Relaxed structures: Fm-3m CaO(100) on P42/mmc PtS(001)

4 cells of CaO(100) on 4 of PtS(001), with [01-1] along [100]; the film is strained by +2.6% and +2.6% in the plane and −1.0% along its normal. The learned potential PET-MAD placed the film on the substrate, for up to three pairs of terminations. DFT then relaxed up to 6 Å on each side of the interface, with the rest of the substrate held and the rest of the film rigid, and the same atoms of each slab alone.

The interface (32 Ca, 32 O, 32 Pt and 32 S atoms), relaxed in r2SCAN+rVV10:
128
Lattice="6.9529 0 0 0 6.9529 0 0 0 56" pbc="T T F"
S 3.448 1.745 6.6
S 6.925 1.743 6.601
Pt 1.706 0.444 7.909
Pt 5.183 0.443 7.91
Pt 1.706 3.043 7.909
Pt 5.182 3.042 7.909
S 3.443 3.525 9.286
S 6.92 3.524 9.285
S 3.443 6.906 9.284
S 6.92 6.905 9.284
Pt 3.459 1.737 10.82
Pt 6.936 1.737 10.819
Pt 3.46 5.215 10.828
Pt 6.936 5.213 10.828
S 0 0 12.351
S 3.476 0 12.351
S 0 3.476 12.351
S 3.476 3.476 12.351
Pt 1.738 0 13.881
Pt 5.215 0 13.881
Pt 1.738 3.476 13.881
Pt 5.215 3.476 13.881
S 0 0 15.411
S 3.476 0 15.411
S 0 3.476 15.411
S 3.476 3.476 15.411
Pt 0 1.738 16.942
Pt 3.476 1.738 16.942
Pt 0 5.215 16.942
Pt 3.476 5.215 16.942
S 0 0 18.472
S 3.476 0 18.472
S 0 3.476 18.472
S 3.476 3.476 18.472
Pt 1.738 0 20.002
Pt 5.215 0 20.002
Pt 1.738 3.476 20.002
Pt 5.215 3.476 20.002
S 0 0 21.533
S 3.476 0 21.533
S 0 3.476 21.533
S 3.476 3.476 21.533
Pt 0 1.738 23.063
Pt 3.476 1.738 23.063
Pt 0 5.215 23.063
Pt 3.476 5.215 23.063
S 0 0 24.593
S 3.476 0 24.593
S 0 3.476 24.593
S 3.476 3.476 24.593
Pt 1.738 -0.001 26.127
Pt 1.738 3.476 26.127
Pt 5.215 3.475 26.139
Pt 5.215 6.952 26.139
S 0.051 3.474 27.66
S 3.425 3.475 27.66
S 0.051 6.95 27.66
S 3.425 6.952 27.66
Pt 3.896 1.737 29.025
Pt 6.534 1.735 29.026
Pt 3.896 5.213 29.025
Pt 6.534 5.212 29.026
S 5.216 3.475 30.289
S 5.216 6.951 30.289
O 1.742 1.733 32.91
Ca 0.009 3.471 32.886
Ca 3.475 3.472 32.886
O 1.742 5.21 32.91
Ca 0.009 6.948 32.886
Ca 3.475 6.948 32.886
O 5.218 1.734 32.955
O 5.218 5.21 32.955
Ca 1.742 1.734 35.227
Ca 5.218 1.734 35.235
O 0.008 3.472 35.218
O 3.475 3.472 35.218
Ca 1.742 5.21 35.227
Ca 5.218 5.21 35.235
O 0.008 6.948 35.218
O 3.475 6.948 35.218
O 1.742 1.734 37.59
O 5.218 1.734 37.59
Ca 0.004 3.472 37.59
Ca 3.48 3.472 37.59
O 1.742 5.21 37.59
O 5.218 5.21 37.59
Ca 0.004 6.948 37.59
Ca 3.48 6.948 37.59
Ca 1.742 1.734 39.963
Ca 5.218 1.734 39.963
O 0.004 3.472 39.963
O 3.48 3.472 39.963
Ca 1.742 5.21 39.963
Ca 5.218 5.21 39.963
O 0.004 6.948 39.963
O 3.48 6.948 39.963
O 1.742 1.734 42.336
O 5.218 1.734 42.336
Ca 0.004 3.472 42.336
Ca 3.48 3.472 42.336
O 1.742 5.21 42.336
O 5.218 5.21 42.336
Ca 0.004 6.948 42.336
Ca 3.48 6.948 42.336
Ca 1.742 1.734 44.709
Ca 5.218 1.734 44.709
O 0.004 3.472 44.709
O 3.48 3.472 44.709
Ca 1.742 5.21 44.709
Ca 5.218 5.21 44.709
O 0.004 6.948 44.709
O 3.48 6.948 44.709
O 1.739 1.733 47.07
O 5.216 1.733 47.07
Ca 0.005 3.472 47.076
Ca 3.482 3.472 47.076
O 1.739 5.209 47.07
O 5.216 5.209 47.07
Ca 0.005 6.948 47.076
Ca 3.482 6.948 47.076
Ca 1.742 1.731 49.405
Ca 5.219 1.731 49.405
O 0.002 3.468 49.382
O 3.479 3.468 49.382
Ca 1.742 5.208 49.405
Ca 5.219 5.208 49.405
O 0.002 6.945 49.382
O 3.479 6.945 49.382

The strained slab of Fm-3m CaO(100) alone (32 Ca and 32 O atoms), relaxed in r2SCAN+rVV10:
64
Lattice="6.9529 0 0 0 6.9529 0 0 0 30.24" pbc="T T F"
O 1.741 1.733 6.891
O 5.218 1.733 6.891
Ca 0.004 3.471 6.873
Ca 3.481 3.471 6.873
O 1.741 5.21 6.891
O 5.218 5.21 6.891
Ca 0.004 6.948 6.873
Ca 3.481 6.948 6.873
Ca 1.742 1.733 9.201
Ca 5.218 1.733 9.201
O 0.004 3.472 9.19
O 3.48 3.472 9.19
Ca 1.742 5.21 9.201
Ca 5.218 5.21 9.201
O 0.004 6.948 9.19
O 3.48 6.948 9.19
O 1.742 1.734 11.561
O 5.219 1.734 11.561
Ca 0.004 3.472 11.561
Ca 3.48 3.472 11.561
O 1.742 5.211 11.561
O 5.219 5.211 11.561
Ca 0.004 6.949 11.561
Ca 3.48 6.949 11.561
Ca 1.742 1.734 13.934
Ca 5.219 1.734 13.934
O 0.004 3.472 13.934
O 3.48 3.472 13.934
Ca 1.742 5.211 13.934
Ca 5.219 5.211 13.934
O 0.004 6.949 13.934
O 3.48 6.949 13.934
O 1.742 1.734 16.307
O 5.219 1.734 16.307
Ca 0.004 3.472 16.307
Ca 3.48 3.472 16.307
O 1.742 5.211 16.307
O 5.219 5.211 16.307
Ca 0.004 6.949 16.307
Ca 3.48 6.949 16.307
Ca 1.742 1.734 18.68
Ca 5.219 1.734 18.68
O 0.004 3.472 18.68
O 3.48 3.472 18.68
Ca 1.742 5.211 18.68
Ca 5.219 5.211 18.68
O 0.004 6.949 18.68
O 3.48 6.949 18.68
O 1.74 1.733 21.041
O 5.216 1.733 21.041
Ca 0.006 3.472 21.047
Ca 3.482 3.472 21.047
O 1.74 5.21 21.041
O 5.216 5.21 21.041
Ca 0.006 6.949 21.047
Ca 3.482 6.949 21.047
Ca 1.743 1.732 23.376
Ca 5.219 1.732 23.376
O 0.003 3.469 23.353
O 3.479 3.469 23.353
Ca 1.743 5.208 23.376
Ca 5.219 5.208 23.376
O 0.003 6.945 23.353
O 3.479 6.945 23.353
